Relaxed structures: Au5HCl4

Hydrostatic pressure was applied to Au5HCl4. The atoms and the lattice relaxed at each pressure.

Au5HCl4 (I4/mmm), at 1.5 GPa, relaxed in r2SCAN+D3(BJ):
{"group": "I4/mmm", "cell": {"a": 10.445, "c": 4.047}, "sites": [["Au", "2a", 0, 0, 0], ["Au", "8j", 0, 0.1931, 0.5], ["Cl", "8i", 0, 0.3211, 0], ["H", "2b", 0, 0, 0.5]]}

Au5HCl4 (I4/mmm), at 1.5 GPa, relaxed in rVV10:
{"group": "I4/mmm", "cell": {"a": 10.516, "c": 4.134}, "sites": [["Au", "2a", 0, 0, 0], ["Au", "8j", 0, 0.1958, 0.5], ["Cl", "8i", 0, 0.3244, 0], ["H", "2b", 0, 0, 0.5]]}

Au5HCl4 (I4/mmm), at 3 GPa, relaxed in r2SCAN+D3(BJ):
{"group": "I4/mmm", "cell": {"a": 10.156, "c": 4.092}, "sites": [["Au", "2a", 0, 0, 0], ["Au", "8j", 0, 0.1972, 0.5], ["Cl", "8i", 0, 0.3236, 0], ["H", "2b", 0, 0, 0.5]]}

Au5HCl4 (I4/mmm), at 3 GPa, relaxed in rVV10:
{"group": "I4/mmm", "cell": {"a": 10.227, "c": 4.184}, "sites": [["Au", "2a", 0, 0, 0], ["Au", "8j", 0, 0.1997, 0.5], ["Cl", "8i", 0, 0.3263, 0], ["H", "2b", 0, 0, 0.5]]}

Au5HCl4 (I4/mmm), at 4.5 GPa, relaxed in r2SCAN+D3(BJ):
{"group": "I4/mmm", "cell": {"a": 9.936, "c": 4.129}, "sites": [["Au", "2a", 0, 0, 0], ["Au", "8j", 0, 0.2004, 0.5], ["Cl", "8i", 0, 0.3251, 0], ["H", "2b", 0, 0, 0.5]]}

Au5HCl4 (I4/mmm), at 4.5 GPa, relaxed in rVV10:
{"group": "I4/mmm", "cell": {"a": 9.997, "c": 4.228}, "sites": [["Au", "2a", 0, 0, 0], ["Au", "8j", 0, 0.2028, 0.5], ["Cl", "8i", 0, 0.3274, 0], ["H", "2b", 0, 0, 0.5]]}
